Relaxed structures: Pnma SnSe(100) on R-3m KPrS2(10-14)

6 cells of SnSe(100) on 3 of KPrS2(10-14), with [012] along [3-2-1-1]; the film is strained by +2.2% and −4.8% in the plane and +0.8% along its normal. The learned potential PET-MAD placed the film on the substrate, for up to three pairs of terminations. DFT then relaxed up to 6 Å on each side of the interface, with the rest of the substrate held and the rest of the film rigid, and the same atoms of each slab alone.

The interface (18 K, 18 Pr, 36 S, 48 Se and 48 Sn atoms), relaxed in r2SCAN+rVV10:
168
Lattice="4.2073 8.7677 0 -8.4145 8.7677 0 0 0 53.76" pbc="T T F"
S 0.002 1.022 7.382
K -6.308 7.359 7.449
K -2.101 7.359 7.449
K 2.106 7.359 7.449
S -4.206 9.79 7.382
S 0.002 9.79 7.382
Pr -2.104 2.86 7.632
Pr -6.311 11.628 7.632
Pr -2.104 11.628 7.632
S -4.208 4.882 7.677
S 0 4.882 7.677
S -4.208 13.65 7.677
S -2.105 3.033 10.439
S -6.312 11.8 10.439
S -2.105 11.8 10.439
Pr -4.21 5.048 10.542
Pr -0.002 5.048 10.542
Pr -4.209 13.815 10.542
K -0.002 0.628 10.554
K -4.209 9.396 10.554
K -0.002 9.396 10.554
S -6.316 7.008 10.702
S -2.109 7.008 10.702
S 2.098 7.008 10.702
S -4.207 5.134 13.468
S 0 5.134 13.468
S -4.207 13.902 13.468
K -2.104 2.711 13.621
Pr -6.311 7.095 13.621
Pr -2.104 7.095 13.621
Pr 2.104 7.095 13.621
K -6.311 11.479 13.621
K -2.104 11.479 13.621
S 0 0.288 13.775
S -4.207 9.056 13.775
S 0 9.056 13.775
S -6.311 7.153 16.501
S -2.104 7.153 16.501
S 2.104 7.153 16.501
Pr 0 0.346 16.654
K -4.207 4.73 16.654
K 0 4.73 16.654
Pr -4.207 9.114 16.654
Pr 0 9.114 16.654
K -4.207 13.498 16.654
S -2.104 2.307 16.808
S -6.311 11.075 16.808
S -2.104 11.075 16.808
S 0.004 0.4 19.54
S 0.003 9.179 19.547
S -4.209 9.169 19.556
Pr -2.095 2.35 19.697
K -6.306 6.779 19.69
K -2.079 6.775 19.694
K 2.081 6.761 19.674
Pr -6.311 11.126 19.704
Pr -2.106 11.107 19.703
S -0.001 4.324 19.827
S -4.202 13.115 19.82
S 0.003 13.118 19.81
S -2.098 11.273 22.549
S -2.108 2.469 22.561
Pr -4.169 4.462 22.577
S -6.303 11.235 22.566
Pr -4.235 13.232 22.608
Pr 0.002 4.461 22.65
K 4.19 8.764 22.684
S -2.083 6.339 22.836
S 2.09 6.327 22.789
K -4.195 8.811 22.838
K 0.014 8.842 22.832
S -2.105 15.139 22.948
Sn -6.197 6.861 25.749
Sn -5.482 12.7 25.831
Sn 0.001 6.918 25.866
Sn -0.575 1.062 25.954
Sn -3.349 4 25.961
Se 0.185 4.166 26.017
Sn -2.606 9.828 25.984
Se -4.775 15.825 26.14
Se -5.374 9.997 26.189
Se 0.909 10.031 26.226
Se -1.93 12.891 26.168
Se -2.741 7.046 26.342
Se -5.104 12.921 28.523
Se -0.151 1.249 28.609
Se -2.961 4.136 28.616
Se 0.539 7.044 28.569
Se -5.833 7.046 28.74
Se -2.258 10.012 28.658
Sn -5.096 15.642 28.848
Sn -0.199 3.975 28.886
Sn -5.797 9.739 28.928
Sn -2.339 12.765 28.896
Sn -3.101 6.881 29.026
Sn 0.494 9.757 28.954
Sn -0.836 6.075 31.662
Sn -3.64 8.997 31.662
Sn 2.67 8.997 31.662
Sn -6.445 11.92 31.662
Sn -0.135 11.92 31.662
Sn -2.939 14.842 31.662
Se -1.594 2.941 32.019
Se -4.399 5.863 32.019
Se 1.912 5.863 32.019
Se -7.204 8.786 32.019
Se -0.893 8.786 32.019
Se -3.698 11.708 32.019
Se -1.25 5.869 34.398
Se -4.055 8.792 34.398
Se 2.256 8.792 34.398
Se -6.86 11.714 34.398
Se -0.549 11.714 34.398
Se -3.354 14.637 34.398
Sn -1.19 3.158 34.755
Sn -3.995 6.08 34.755
Sn 2.316 6.08 34.755
Sn -6.8 9.003 34.755
Sn -0.489 9.003 34.755
Sn -3.294 11.925 34.755
Sn -0.635 1.026 37.453
Sn -3.44 3.948 37.453
Sn -6.245 6.871 37.453
Sn 0.066 6.871 37.453
Sn -2.739 9.793 37.453
Sn -5.544 12.716 37.453
Se 0.126 4.155 37.806
Se -2.679 7.078 37.806
Se -5.483 10.001 37.806
Se 0.828 10.001 37.806
Se -1.977 12.923 37.806
Se -4.782 15.846 37.806
Se -0.231 1.238 40.189
Se -3.036 4.161 40.189
Se -5.841 7.083 40.189
Se 0.47 7.083 40.189
Se -2.335 10.006 40.189
Se -5.14 12.929 40.189
Sn -0.289 3.952 40.54
Sn -3.094 6.875 40.54
Sn 3.217 6.875 40.54
Sn -5.899 9.797 40.54
Sn 0.412 9.797 40.54
Sn -2.393 12.72 40.54
Sn -0.948 6.079 43.27
Sn -3.753 9.001 43.27
Sn 2.558 9.001 43.27
Sn -6.558 11.924 43.27
Sn -0.247 11.924 43.27
Sn -3.052 14.847 43.27
Se -1.7 2.95 43.614
Se -4.505 5.873 43.614
Se 1.806 5.873 43.614
Se -7.309 8.795 43.614
Se -0.998 8.795 43.614
Se -3.803 11.718 43.614
Se -1.36 5.867 45.976
Se -4.165 8.79 45.976
Se 2.146 8.79 45.976
Se -6.97 11.713 45.976
Se -0.659 11.713 45.976
Se -3.464 14.635 45.976
Sn -1.308 3.138 46.328
Sn -4.113 6.061 46.328
Sn 2.198 6.061 46.328
Sn -6.918 8.983 46.328
Sn -0.607 8.983 46.328
Sn -3.412 11.906 46.328

The strained slab of Pnma SnSe(100) alone (48 Se and 48 Sn atoms), relaxed in r2SCAN+rVV10:
96
Lattice="4.2073 8.7677 0 -8.4145 8.7677 0 0 0 33.6" pbc="T T F"
Sn -0.558 1.044 6.597
Sn -3.363 3.967 6.597
Sn -6.168 6.889 6.597
Sn 0.143 6.889 6.597
Sn -2.662 9.812 6.597
Sn -5.467 12.734 6.597
Se 0.203 4.145 6.931
Se -2.602 7.068 6.931
Se -5.407 9.991 6.931
Se 0.904 9.991 6.931
Se -1.901 12.913 6.931
Se -4.706 15.836 6.931
Se -0.156 1.22 9.286
Se -2.961 4.143 9.286
Se -5.766 7.066 9.286
Se 0.545 7.066 9.286
Se -2.26 9.988 9.286
Se -5.065 12.911 9.286
Sn -0.205 3.945 9.636
Sn -3.01 6.868 9.636
Sn -5.814 9.79 9.636
Sn 0.496 9.79 9.636
Sn -2.308 12.713 9.636
Sn -5.113 15.635 9.636
Sn -0.857 6.066 12.356
Sn -3.662 8.988 12.356
Sn 2.649 8.988 12.356
Sn -6.467 11.911 12.356
Sn -0.156 11.911 12.356
Sn -2.961 14.834 12.356
Se -1.616 2.932 12.714
Se -4.421 5.854 12.714
Se 1.89 5.854 12.714
Se -7.226 8.777 12.714
Se -0.915 8.777 12.714
Se -3.72 11.7 12.714
Se -1.272 5.86 15.092
Se -4.077 8.783 15.092
Se 2.234 8.783 15.092
Se -6.882 11.705 15.092
Se -0.571 11.705 15.092
Se -3.376 14.628 15.092
Sn -1.212 3.149 15.45
Sn -4.017 6.072 15.45
Sn 2.294 6.072 15.45
Sn -6.822 8.994 15.45
Sn -0.511 8.994 15.45
Sn -3.316 11.917 15.45
Sn -0.657 1.017 18.148
Sn -3.462 3.939 18.148
Sn -6.267 6.862 18.148
Sn 0.044 6.862 18.148
Sn -2.761 9.785 18.148
Sn -5.566 12.707 18.148
Se 0.105 4.147 18.5
Se -2.7 7.069 18.5
Se -5.505 9.992 18.5
Se 0.806 9.992 18.5
Se -1.999 12.914 18.5
Se -4.804 15.837 18.5
Se -0.253 1.23 20.884
Se -3.058 4.152 20.884
Se -5.863 7.075 20.884
Se 0.448 7.075 20.884
Se -2.357 9.997 20.884
Se -5.162 12.92 20.884
Sn -0.311 3.943 21.234
Sn -3.116 6.866 21.234
Sn 3.195 6.866 21.234
Sn -5.921 9.788 21.234
Sn 0.39 9.788 21.234
Sn -2.415 12.711 21.234
Sn -0.97 6.07 23.964
Sn -3.775 8.992 23.964
Sn 2.536 8.992 23.964
Sn -6.579 11.915 23.964
Sn -0.269 11.915 23.964
Sn -3.073 14.838 23.964
Se -1.721 2.941 24.308
Se -4.526 5.864 24.308
Se 1.785 5.864 24.308
Se -7.331 8.786 24.308
Se -1.02 8.786 24.308
Se -3.825 11.709 24.308
Se -1.382 5.858 26.67
Se -4.187 8.781 26.67
Se 2.124 8.781 26.67
Se -6.992 11.704 26.67
Se -0.681 11.704 26.67
Se -3.486 14.626 26.67
Sn -1.33 3.129 27.022
Sn -4.135 6.052 27.022
Sn 2.176 6.052 27.022
Sn -6.939 8.975 27.022
Sn -0.628 8.975 27.022
Sn -3.433 11.897 27.022
